Relaxed structures from a DFT study of interstitial F in a stack of monoclinic HfO2(001) between Ti3AlC(001) electrodes

They can include metastable forms and reference structures, such as a clean host or a free molecule. Learned potentials proposed many of the starting structures, and made any amorphous part.

A periodic cell (Al24C16FHf60O120Ti56, net moment 0.4 μB), relaxed in r2SCAN:
277
Lattice="11.465 0 0 0.1213 11.555 0 -0.1703 -0.0264 27.0617" pbc="T T T"
Al 5.286 0.035 0.005
Al 11.025 0.037 0.046
Ti 5.642 3.121 0.005
Ti 2.625 6.074 0.038
Al 8.399 8.839 0.013
Al 8.306 3.092 0.224
Al 5.469 5.793 0.211
Al 2.574 8.812 0.174
Ti 1.103 1.588 1.829
Ti 6.895 10.228 1.831
Ti 3.938 1.573 1.861
Ti 1.134 4.431 1.886
Ti 9.755 7.313 1.929
C 2.488 0.124 1.962
C 8.233 0.11 2.027
Ti 6.783 1.53 2.018
Ti 9.699 1.542 2.048
Ti 3.949 4.403 2.031
Ti 6.94 7.373 1.981
C 5.46 8.766 1.983
C 11.198 8.775 2.004
Ti 4.064 10.239 2.01
Ti 9.739 10.194 1.971
C 5.403 3 2.098
C 11.135 2.999 2.052
Ti 9.758 4.479 2.132
C 2.569 5.882 2.104
C 8.309 5.888 2.072
Ti 1.11 7.288 2.051
Ti 4.043 7.299 2.127
Ti 1.154 10.242 2.07
Ti 6.854 4.458 2.226
Ti 8.154 0.033 4.106
Al 5.369 0.11 4.115
Al 11.102 0.138 4.083
Ti 2.561 0.226 4.069
Al 2.539 2.991 4.136
Ti 11.115 8.701 4.094
Al 2.612 8.766 4.103
Al 8.327 8.769 4.115
Ti 5.566 8.851 4.094
Ti 5.315 2.911 4.186
Al 8.284 2.978 4.169
Ti 11.256 3.043 4.151
Ti 2.498 5.765 4.177
Al 5.445 5.888 4.179
Al 11.174 5.879 4.171
Ti 8.368 5.974 4.216
Ti 1.169 10.237 6.018
C 2.513 0.111 6.17
C 8.246 0.101 6.199
Ti 9.708 1.525 6.153
Ti 6.878 4.43 6.217
Ti 4.043 7.32 6.152
C 5.479 8.774 6.176
C 11.201 8.774 6.189
Ti 9.742 10.176 6.151
Ti 4.097 10.263 6.193
Ti 6.777 1.483 6.306
Ti 1.14 1.598 6.289
C 5.428 2.983 6.291
C 11.138 2.996 6.254
Ti 3.954 4.398 6.294
Ti 9.764 4.474 6.285
C 2.579 5.889 6.279
Ti 1.121 7.297 6.253
Ti 6.952 7.374 6.304
Ti 3.968 1.535 6.4
C 8.307 5.889 6.406
Ti 9.757 7.332 6.402
Ti 6.91 10.221 6.369
Ti 1.122 4.449 6.48
Al 2.617 8.87 7.995
Al 11.075 0.007 8.076
Al 8.313 2.909 8.096
Al 5.468 5.864 8.128
Ti 8.321 0.15 8.324
Al 2.606 3.046 8.299
Al 11.125 5.921 8.311
Ti 5.418 8.612 8.263
Ti 11.369 8.905 8.305
Ti 2.418 11.522 8.276
Al 5.338 0.054 8.37
Ti 11.155 2.735 8.389
Ti 5.358 3.199 8.379
Ti 2.723 6.149 8.415
Al 8.45 8.937 8.368
Ti 8.374 5.496 8.606
O 3.558 3.194 9.923
O 10.161 5.837 9.939
O 2.457 0.68 10.027
O 11.478 8.099 10.027
O 8.074 0.937 10.088
O 5.781 8.27 10.124
O 0.296 2.442 10.326
O 5.285 11.44 10.309
O 2.675 6.724 10.445
O 7.586 4.8 10.62
Hf 1.842 8.492 10.849
Hf 10.9 4.163 10.946
Hf 6.427 6.418 10.923
Hf 4.043 1.519 11.011
Hf 7.761 2.766 11.13
Hf 3.186 4.919 11.23
Hf 8.907 10.867 11.18
Hf 0.829 0.66 11.268
Hf 10.147 7.439 11.434
Hf 5.459 9.73 11.421
O 5.797 2.504 11.466
O 10.333 0.457 11.648
O 8.116 7.331 11.64
O 1.199 4.739 11.674
O 3.504 9.399 11.678
O 10.126 9.441 11.842
O 5.093 5.339 12.11
O 9.61 3.122 12.173
O 7.367 10.01 12.324
O 0.624 7.636 12.396
O 1.226 10.233 12.408
O 2.745 0.784 12.452
O 8.045 0.918 12.628
O 3.517 3.174 12.552
O 10.391 5.559 12.569
O 5.795 7.82 12.633
O 0.484 1.654 13.102
O 7.377 3.698 13.126
O 2.853 6.033 13.139
O 5.083 10.826 13.178
Hf 5.397 3.547 13.443
Hf 9.926 1.299 13.493
Hf 0.826 5.864 13.546
Hf 3.035 10.452 13.488
Hf 7.726 8.116 13.56
O 9.746 7.934 13.672
Hf 11.324 9.208 13.79
Hf 9.053 4.551 13.877
Hf 4.504 6.845 13.918
Hf 6.869 11.505 13.929
Hf 2.231 2.247 13.983
O 5.744 1.706 14.238
O 7.894 6.187 14.186
O 1.265 4.022 14.326
O 3.534 8.619 14.277
O 10.424 11.002 14.261
O 9.993 2.89 14.87
O 5.397 5.138 14.862
O 0.884 7.486 14.938
O 7.804 9.795 14.915
O 3.122 0.517 14.977
O 1.624 10.089 15.119
O 8.411 0.84 15.187
O 3.875 3.111 15.185
O 10.776 5.434 15.167
O 6.231 7.757 15.208
O 1.155 1.909 15.802
O 8.099 4.271 15.784
O 3.541 6.591 15.83
O 5.912 11.212 15.823
O 10.542 9.034 15.881
Hf 4.791 1.434 16.129
Hf 0.201 3.753 16.12
Hf 7.083 6.028 16.123
Hf 2.504 8.35 16.108
Hf 9.335 10.631 16.076
Hf 1.745 0.109 16.537
Hf 8.526 2.448 16.531
Hf 10.841 7.107 16.495
Hf 3.937 4.733 16.552
Hf 6.244 9.352 16.579
O 8.815 6.832 16.845
F 11.214 11.44 16.835
O 6.518 2.179 16.892
O 1.933 4.484 16.902
O 4.244 9.137 16.902
O 10.416 2.687 17.489
O 5.84 5.012 17.521
O 1.277 7.331 17.534
O 8.156 9.641 17.528
O 3.542 0.397 17.55
O 8.881 0.5 17.755
O 4.228 2.847 17.777
O 11.121 5.19 17.778
O 6.555 7.479 17.812
O 1.986 9.818 17.794
O 1.238 1.058 18.39
O 8.151 3.447 18.385
O 10.473 8.045 18.394
O 3.584 5.68 18.455
O 5.907 10.321 18.454
Hf 6.129 3.156 18.737
Hf 10.69 0.906 18.797
Hf 1.561 5.464 18.752
Hf 8.462 7.788 18.758
Hf 3.9 10.067 18.793
Hf 2.972 1.825 19.187
Hf 9.857 4.2 19.156
Hf 5.314 6.463 19.198
Hf 0.732 8.751 19.177
Hf 7.661 11.08 19.177
O 6.6 1.33 19.514
O 1.956 3.581 19.493
O 4.306 8.228 19.534
O 11.269 10.584 19.519
O 8.972 6.009 19.611
O 10.75 2.508 20.058
O 1.644 7.086 20.133
O 8.556 9.408 20.143
O 3.864 0.138 20.154
O 6.249 4.771 20.166
O 4.663 2.737 20.349
O 9.228 0.437 20.368
O 0.105 5.04 20.438
O 6.994 7.361 20.419
O 2.427 9.652 20.514
O 8.791 3.872 20.966
O 11.142 8.444 21.006
O 6.642 10.815 21.014
O 1.94 1.501 21.07
O 4.348 6.185 21.075
Hf 5.512 1.013 21.339
Hf 0.985 3.328 21.35
Hf 7.897 5.669 21.436
Hf 3.374 7.952 21.434
Hf 10.267 10.297 21.382
Hf 9.211 2.066 21.743
Hf 4.836 4.33 21.802
Hf 0.219 6.66 21.817
Hf 7.083 8.997 21.831
Hf 2.457 11.236 21.911
O 2.78 3.969 22.11
O 7.256 1.654 22.222
O 5.068 8.749 22.199
O 0.489 10.932 22.325
O 11.117 2.297 22.514
O 9.713 6.012 22.456
O 2.09 6.864 22.671
O 9.051 9.24 22.744
O 4.23 0.039 22.781
O 6.668 4.65 22.824
O 9.543 0.239 22.938
O 5.009 2.463 22.896
O 7.41 7.205 22.98
O 0.511 4.746 23.135
O 2.82 9.351 23.277
O 8.837 3.15 23.584
O 11.315 7.783 23.603
O 4.422 5.306 23.678
O 6.761 10.082 23.672
O 1.922 0.715 23.85
Hf 2.464 4.886 23.931
Hf -0.083 0.861 23.966
Hf 9.31 7.385 24.046
Hf 6.953 2.542 24.099
Hf 4.783 9.783 24.114
Hf 3.755 1.586 24.326
Hf 10.276 4.317 24.303
Hf 6.137 6.164 24.431
Hf 8.629 10.677 24.366
Hf 1.605 8.152 24.503
O 5.329 7.973 24.862
O 7.605 0.817 24.958
O 2.638 3.208 25.017
O 8.212 5.922 24.982
O 11.114 2.612 25.053
O 2.253 6.408 25.176
O 5.334 2.369 25.315
O 10.549 11.252 25.309
O 9.017 8.863 25.397
O 4.282 11.454 25.414
Ti 5.193 8.49 26.899
Ti 2.545 11.431 26.928
Ti 7.932 0.373 26.987
Al 2.425 3.035 26.952
Ti 10.888 3.03 26.964
Ti 8.022 5.676 26.968
Al 10.918 5.82 26.96
Ti 11.066 8.725 26.976

A periodic cell (Al24C16FHf60O120Ti56, net moment 0.4 μB), relaxed in r2SCAN:
277
Lattice="11.465 0 0 0.1213 11.555 0 -0.1703 -0.0264 27.0617" pbc="T T T"
Al 5.288 0.037 0.006
Al 11.025 0.039 0.049
Ti 5.642 3.121 0.002
Ti 2.625 6.074 0.037
Al 8.4 8.841 0.015
Al 8.309 3.096 0.222
Al 5.467 5.794 0.213
Al 2.574 8.813 0.172
Ti 1.103 1.59 1.83
Ti 6.896 10.23 1.833
Ti 3.939 1.576 1.86
Ti 1.134 4.433 1.884
Ti 9.756 7.314 1.93
C 2.489 0.126 1.961
C 8.234 0.112 2.027
Ti 6.784 1.532 2.017
Ti 9.698 1.545 2.049
Ti 3.95 4.404 2.031
Ti 1.109 7.288 2.048
Ti 6.939 7.374 1.983
C 5.46 8.769 1.986
C 11.198 8.777 2.003
Ti 4.065 10.241 2.009
Ti 9.74 10.197 1.974
C 5.404 3.002 2.097
C 11.136 3.001 2.052
Ti 9.759 4.482 2.131
C 2.569 5.884 2.103
C 8.309 5.89 2.077
Ti 4.042 7.302 2.128
Ti 1.155 10.243 2.069
Ti 6.856 4.458 2.228
Ti 8.155 0.036 4.108
Al 5.372 0.112 4.116
Al 11.103 0.14 4.083
Ti 2.563 0.228 4.069
Al 2.54 2.993 4.137
Ti 11.115 8.703 4.094
Al 2.613 8.767 4.102
Al 8.328 8.771 4.117
Ti 5.567 8.854 4.096
Ti 5.317 2.912 4.186
Al 8.286 2.98 4.17
Ti 11.256 3.046 4.152
Ti 2.499 5.767 4.176
Al 5.446 5.89 4.179
Al 11.175 5.88 4.171
Ti 8.37 5.975 4.219
Ti 1.17 10.239 6.017
C 2.514 0.114 6.169
C 8.248 0.103 6.202
Ti 9.709 1.529 6.156
Ti 6.881 4.431 6.218
Ti 1.122 7.298 6.25
Ti 4.046 7.322 6.152
C 5.481 8.776 6.179
C 11.202 8.776 6.188
Ti 9.745 10.18 6.152
Ti 4.099 10.266 6.192
Ti 6.779 1.485 6.308
Ti 1.14 1.599 6.287
C 5.43 2.984 6.292
C 11.14 2.999 6.255
Ti 3.958 4.402 6.293
Ti 9.765 4.476 6.287
C 2.581 5.892 6.276
Ti 6.952 7.375 6.305
Ti 3.97 1.538 6.399
C 8.308 5.891 6.41
Ti 9.757 7.335 6.402
Ti 6.913 10.223 6.373
Ti 1.125 4.45 6.478
Al 2.619 8.871 7.989
Al 11.077 0.011 8.08
Al 8.315 2.912 8.102
Al 5.473 5.866 8.134
Ti 8.323 0.153 8.328
Al 2.609 3.051 8.297
Al 11.127 5.922 8.31
Ti 5.419 8.615 8.267
Ti 11.369 8.905 8.302
Ti 2.419 11.523 8.273
Al 5.34 0.056 8.375
Ti 11.157 2.742 8.389
Ti 5.36 3.2 8.379
Ti 2.726 6.15 8.408
Al 8.453 8.938 8.37
Ti 8.374 5.499 8.608
O 3.556 3.2 9.923
O 10.16 5.841 9.939
O 2.458 0.684 10.021
O 0.023 8.091 10.021
O 8.072 0.938 10.098
O 5.78 8.27 10.129
O 0.299 2.451 10.332
O 5.287 11.438 10.318
O 2.689 6.719 10.439
O 7.594 4.807 10.638
Hf 1.862 8.488 10.823
Hf 10.897 4.167 10.949
Hf 6.436 6.426 10.939
Hf 4.046 1.522 11.005
Hf 7.761 2.769 11.138
Hf 3.188 4.917 11.235
Hf 8.905 10.872 11.183
Hf 0.828 0.669 11.254
Hf 10.148 7.437 11.424
Hf 5.457 9.727 11.431
O 5.796 2.51 11.468
O 8.125 7.35 11.65
O 10.333 0.457 11.653
O 1.194 4.755 11.672
O 3.501 9.404 11.677
O 10.147 9.444 11.823
O 5.09 5.349 12.118
O 9.611 3.125 12.18
O 7.37 10.014 12.329
O 2.75 0.782 12.444
O 0.635 7.641 12.392
O 1.224 10.242 12.383
O 8.048 0.916 12.643
O 3.514 3.175 12.551
O 10.388 5.575 12.575
O 5.799 7.827 12.64
O 0.484 1.635 13.11
O 7.372 3.691 13.137
O 2.846 6.039 13.143
O 5.082 10.804 13.199
Hf 9.93 1.29 13.502
Hf 5.391 3.537 13.453
Hf 0.825 5.868 13.549
Hf 3.033 10.459 13.5
Hf 7.737 8.142 13.58
O 9.758 7.984 13.705
Hf 11.355 9.237 13.71
Hf 9.046 4.552 13.874
Hf 4.506 6.845 13.916
Hf 6.865 11.496 13.942
Hf 2.232 2.237 13.981
O 5.717 1.692 14.235
O 7.902 6.202 14.182
O 1.257 4.019 14.31
O 3.515 8.615 14.273
O 10.395 10.968 14.271
O 9.979 2.887 14.869
O 5.394 5.139 14.864
O 7.802 9.807 14.934
O 3.074 0.498 14.978
O 0.814 7.501 14.971
O 1.571 10.055 15.096
O 8.401 0.864 15.203
O 3.862 3.11 15.184
O 10.768 5.406 15.166
O 6.227 7.762 15.211
O 1.153 1.929 15.799
O 8.098 4.3 15.781
O 3.526 6.587 15.823
O 5.907 11.224 15.836
F 10.503 9.01 15.922
Hf 4.747 1.418 16.137
Hf 0.204 3.725 16.112
Hf 7.082 6.046 16.122
Hf 2.509 8.353 16.11
Hf 9.361 10.795 16.155
Hf 8.499 2.487 16.547
Hf 3.933 4.732 16.549
Hf 1.601 0.094 16.559
Hf 10.873 6.971 16.55
Hf 6.273 9.367 16.577
O 8.835 6.853 16.828
O 6.483 2.213 16.876
O 1.921 4.497 16.899
O 4.256 9.134 16.886
O 11.151 11.416 16.888
O 10.394 2.734 17.495
O 5.833 5.034 17.518
O 1.294 7.311 17.542
O 8.197 9.681 17.537
O 3.505 0.388 17.554
O 8.769 0.593 17.779
O 4.208 2.851 17.777
O 11.117 5.219 17.773
O 6.584 7.494 17.812
O 1.988 9.789 17.792
O 1.235 1.079 18.415
O 8.125 3.482 18.386
O 10.487 8.072 18.358
O 5.91 10.316 18.45
O 3.59 5.674 18.46
Hf 10.692 0.842 18.738
Hf 6.111 3.161 18.734
Hf 1.584 5.456 18.765
Hf 8.478 7.801 18.762
Hf 3.9 10.075 18.772
Hf 2.974 1.811 19.183
Hf 9.856 4.178 19.164
Hf 5.322 6.475 19.197
Hf 0.74 8.748 19.19
Hf 7.648 11.089 19.193
O 6.578 1.336 19.515
O 1.955 3.574 19.491
O 4.304 8.23 19.528
O 8.988 6.021 19.611
O 11.298 10.575 19.573
O 10.742 2.494 20.049
O 1.647 7.08 20.14
O 3.869 0.132 20.156
O 6.246 4.776 20.165
O 8.553 9.401 20.153
O 9.223 0.41 20.361
O 4.654 2.743 20.35
O 0.104 5.033 20.431
O 6.993 7.359 20.416
O 2.426 9.649 20.517
O 8.785 3.865 20.958
O 11.126 8.42 21.003
O 6.633 10.815 21.023
O 1.945 1.493 21.082
O 4.349 6.188 21.07
Hf 5.503 1.016 21.34
Hf 0.979 3.312 21.338
Hf 7.896 5.666 21.43
Hf 3.376 7.953 21.432
Hf 10.269 10.29 21.391
Hf 9.22 2.05 21.72
Hf 4.833 4.332 21.797
Hf 0.216 6.647 21.819
Hf 7.082 8.995 21.832
Hf 2.455 11.23 21.916
O 2.775 3.971 22.102
O 7.257 1.654 22.212
O 5.068 8.747 22.202
O 0.492 10.913 22.352
O 11.114 2.29 22.515
O 9.709 5.996 22.465
O 2.088 6.864 22.672
O 4.226 0.038 22.786
O 6.667 4.647 22.825
O 9.048 9.231 22.754
O 9.541 0.234 22.935
O 5.007 2.462 22.894
O 7.407 7.2 22.973
O 0.513 4.738 23.128
O 2.822 9.347 23.281
O 8.841 3.145 23.575
O 11.311 7.772 23.605
O 4.418 5.307 23.673
O 6.76 10.079 23.677
O 1.923 0.711 23.864
Hf 2.463 4.883 23.923
Hf -0.083 0.851 23.966
Hf 9.303 7.38 24.045
Hf 6.957 2.541 24.084
Hf 4.781 9.784 24.114
Hf 3.757 1.587 24.329
Hf 10.287 4.297 24.293
Hf 6.13 6.168 24.431
Hf 8.628 10.673 24.369
Hf 1.602 8.146 24.5
O 5.327 7.975 24.865
O 7.608 0.818 24.956
O 2.641 3.211 25.017
O 8.186 5.948 24.998
O 11.124 2.602 25.055
O 2.249 6.402 25.176
O 5.342 2.374 25.31
O 10.546 11.251 25.313
O 9.023 8.859 25.401
O 4.289 11.455 25.416
Ti 5.193 8.49 26.903
Ti 2.544 11.434 26.927
Ti 7.934 0.375 26.985
Al 2.425 3.036 26.951
Ti 10.89 3.028 26.965
Ti 8.015 5.684 26.974
Al 10.913 5.818 26.953
Ti 11.063 8.728 26.974

A periodic cell (Al24C16Hf60O120Ti56, net moment 0.2 μB), relaxed in r2SCAN:
276
Lattice="11.465 0 0 0.1213 11.555 0 -0.1703 -0.0264 27.0617" pbc="T T T"
Al 11.003 0.038 0.04
Ti 2.595 6.077 0.025
Al 8.376 8.843 0.004
Al 8.286 3.096 0.212
Al 5.441 5.797 0.198
Al 2.543 8.816 0.16
Ti 1.075 1.589 1.814
Ti 3.907 1.581 1.844
Ti 6.871 10.227 1.821
C 2.46 0.126 1.948
Ti 1.109 4.432 1.868
Ti 9.723 7.321 1.919
C 8.205 0.113 2.015
Ti 6.752 1.53 2.002
Ti 9.67 1.546 2.038
C 11.108 3.003 2.033
Ti 3.923 4.411 2.016
Ti 1.074 7.287 2.037
Ti 6.906 7.374 1.972
C 5.43 8.771 1.977
C 11.168 8.778 2.003
Ti 4.038 10.246 1.997
Ti 9.715 10.2 1.962
C 5.374 3.004 2.079
Ti 9.734 4.487 2.116
C 2.538 5.887 2.092
C 8.28 5.892 2.06
Ti 4.007 7.309 2.114
Ti 1.128 10.241 2.056
Ti 6.826 4.46 2.215
Ti 8.122 0.032 4.092
Al 5.336 0.111 4.102
Al 11.071 0.132 4.073
Ti 2.528 0.226 4.054
Al 2.508 2.997 4.117
Al 8.251 2.982 4.147
Ti 11.225 3.046 4.129
Ti 11.082 8.703 4.1
Al 2.573 8.772 4.096
Al 8.296 8.777 4.108
Ti 5.53 8.857 4.087
Ti 5.283 2.912 4.165
Ti 2.462 5.78 4.167
Al 5.405 5.896 4.164
Al 11.142 5.886 4.159
Ti 8.336 5.985 4.196
Ti 1.132 10.231 6.031
Ti 9.67 1.534 6.125
Ti 3.989 7.337 6.146
C 2.474 0.115 6.15
C 8.21 0.103 6.176
C 11.101 2.998 6.228
Ti 6.84 4.434 6.186
C 5.436 8.781 6.168
C 11.16 8.775 6.206
Ti 9.708 10.182 6.167
Ti 4.062 10.272 6.188
Ti 6.737 1.481 6.279
Ti 1.1 1.598 6.263
C 5.39 2.987 6.266
Ti 3.924 4.411 6.269
Ti 9.735 4.487 6.253
C 2.54 5.895 6.274
Ti 1.069 7.292 6.268
Ti 6.902 7.376 6.286
Ti 3.922 1.548 6.373
Ti 1.102 4.433 6.433
C 8.266 5.896 6.361
Ti 9.703 7.353 6.399
Ti 6.885 10.212 6.365
Al 2.567 8.881 8.013
Al 11.035 0.04 8.065
Al 8.282 2.932 8.056
Al 5.403 5.868 8.106
Al 11.097 5.865 8.25
Al 5.297 0.067 8.337
Ti 8.28 0.188 8.288
Al 2.583 3.061 8.281
Ti 5.338 3.2 8.347
Ti 5.377 8.611 8.251
Ti 11.32 8.964 8.332
Ti 2.384 11.546 8.257
Ti 11.099 2.756 8.363
Ti 2.652 6.157 8.419
Al 8.409 8.935 8.425
Ti 8.285 5.538 8.527
O 3.568 3.206 9.899
O 10.307 5.85 9.941
O 2.453 0.716 10.004
O 5.734 8.268 10.125
O 8.008 0.902 10.154
O 0.234 2.374 10.323
O 11.282 8.61 10.256
O 5.257 11.476 10.283
O 2.561 6.728 10.441
O 7.568 4.808 10.5
Hf 10.929 4.121 10.947
Hf 6.405 6.425 10.872
Hf 1.81 8.534 10.862
Hf 4.033 1.549 11.006
Hf 7.757 2.819 11.093
Hf 8.83 10.901 11.08
Hf 0.832 0.641 11.228
Hf 3.189 4.938 11.194
Hf 10.124 7.37 11.331
Hf 5.422 9.772 11.367
O 5.808 2.504 11.478
O 8.111 7.227 11.638
O 10.385 0.103 11.714
O 1.215 4.687 11.687
O 3.48 9.404 11.667
O 9.606 3.091 12.139
O 5.081 5.369 12.072
O 7.334 10.042 12.227
O 2.725 0.763 12.424
O 0.549 7.606 12.39
O 3.527 3.167 12.533
O 1.231 10.173 12.46
O 8.093 0.911 12.642
O 10.386 5.587 12.565
O 5.83 7.851 12.634
O 9.695 8.773 12.871
O 0.467 1.664 13.03
O 7.375 3.842 13.042
O 2.859 6.057 13.115
O 5.089 10.837 13.153
Hf 5.405 3.544 13.426
Hf 9.949 1.232 13.505
Hf 0.858 5.831 13.532
Hf 7.705 8.189 13.482
Hf 3.066 10.458 13.513
Hf 9.071 4.547 13.871
Hf 4.525 6.847 13.904
Hf 11.463 9.173 13.877
Hf 6.887 11.507 13.922
Hf 2.223 2.224 13.961
O 5.794 1.73 14.236
O 1.282 4.005 14.313
O 8.219 6.391 14.269
O 3.568 8.623 14.276
O 10.571 11.005 14.322
O 9.991 2.879 14.831
O 5.451 5.154 14.814
O 0.905 7.469 14.926
O 7.785 9.805 14.859
O 3.095 0.51 14.958
O 8.466 0.799 15.184
O 3.888 3.111 15.156
O 10.811 5.421 15.163
O 6.258 7.739 15.188
O 1.646 10.033 15.151
O 8.061 4.26 15.703
O 10.341 8.815 15.651
O 1.136 1.904 15.761
O 3.563 6.571 15.798
O 5.901 11.216 15.793
Hf 4.774 1.423 16.122
Hf 0.225 3.736 16.119
Hf 7.141 6.061 16.117
Hf 2.571 8.341 16.137
Hf 9.475 10.661 16.11
Hf 8.528 2.443 16.514
Hf 3.97 4.724 16.535
Hf 10.879 7.051 16.536
Hf 6.311 9.368 16.546
Hf 1.63 0.1 16.572
O 6.517 2.17 16.876
O 1.961 4.469 16.891
O 4.302 9.109 16.891
O 11.211 11.309 16.94
O 8.87 6.712 16.951
O 3.533 0.394 17.539
O 10.411 2.705 17.459
O 5.867 5.03 17.492
O 1.307 7.319 17.524
O 8.21 9.641 17.506
O 8.816 0.557 17.765
O 4.247 2.852 17.759
O 11.165 5.179 17.788
O 6.607 7.49 17.796
O 2.047 9.782 17.816
O 8.156 3.496 18.337
O 10.506 8.121 18.342
O 1.258 1.106 18.394
O 3.614 5.686 18.428
O 5.943 10.337 18.411
Hf 10.707 0.827 18.731
Hf 6.151 3.155 18.717
Hf 1.601 5.446 18.754
Hf 8.499 7.782 18.767
Hf 3.943 10.073 18.774
Hf 9.876 4.179 19.147
Hf 3.003 1.813 19.172
Hf 5.345 6.467 19.179
Hf 0.768 8.755 19.19
Hf 7.684 11.083 19.163
O 6.627 1.341 19.514
O 1.998 3.579 19.492
O 4.343 8.231 19.528
O 11.356 10.589 19.606
O 9.054 6.032 19.662
O 10.761 2.498 20.027
O 3.896 0.134 20.138
O 6.271 4.774 20.148
O 1.666 7.079 20.123
O 8.577 9.405 20.143
O 4.684 2.738 20.333
O 9.25 0.404 20.355
O 0.135 5.025 20.435
O 7.017 7.351 20.404
O 2.458 9.641 20.524
O 8.786 3.85 20.937
O 4.361 6.175 21.048
O 11.14 8.412 20.996
O 6.643 10.804 20.996
O 1.961 1.481 21.062
Hf 5.529 1.009 21.323
Hf 0.998 3.304 21.328
Hf 7.919 5.658 21.427
Hf 3.398 7.944 21.425
Hf 10.29 10.287 21.391
Hf 9.236 2.046 21.707
Hf 4.85 4.325 21.783
Hf 0.229 6.639 21.809
Hf 7.101 8.995 21.817
Hf 2.464 11.225 21.91
O 2.796 3.951 22.101
O 7.277 1.637 22.211
O 5.088 8.735 22.195
O 0.509 10.896 22.369
O 11.131 2.275 22.496
O 9.727 5.964 22.491
O 2.1 6.858 22.658
O 4.238 0.034 22.77
O 6.677 4.639 22.818
O 9.062 9.226 22.75
O 9.556 0.229 22.93
O 5.027 2.455 22.878
O 7.423 7.196 22.96
O 0.531 4.726 23.122
O 2.841 9.339 23.278
O 8.854 3.143 23.559
O 11.32 7.765 23.595
O 4.428 5.31 23.656
O 6.775 10.078 23.66
O 1.934 0.716 23.854
Hf 2.476 4.878 23.913
Hf -0.072 0.851 23.962
Hf 9.31 7.382 24.041
Hf 6.969 2.54 24.07
Hf 4.796 9.787 24.1
Hf 3.769 1.587 24.31
Hf 10.293 4.307 24.275
Hf 6.134 6.173 24.416
Hf 8.64 10.673 24.362
Hf 1.609 8.146 24.486
O 7.613 0.815 24.948
O 5.33 7.978 24.858
O 11.123 2.605 25.04
O 2.646 3.207 25.008
O 8.18 5.956 24.994
O 2.244 6.399 25.163
O 5.348 2.379 25.294
O 10.557 11.241 25.303
O 9.032 8.859 25.402
O 4.293 11.456 25.4
Al 2.406 3.037 26.935
Ti 10.869 3.027 26.947
Al 10.889 5.822 26.942
Ti 5.169 8.495 26.893
Ti 2.523 11.438 26.916
Ti 7.91 0.374 26.976
Ti 5.45 3.097 27.049
Ti 7.991 5.684 26.963
Ti 11.032 8.726 26.965
Al 5.095 0.012 27.059
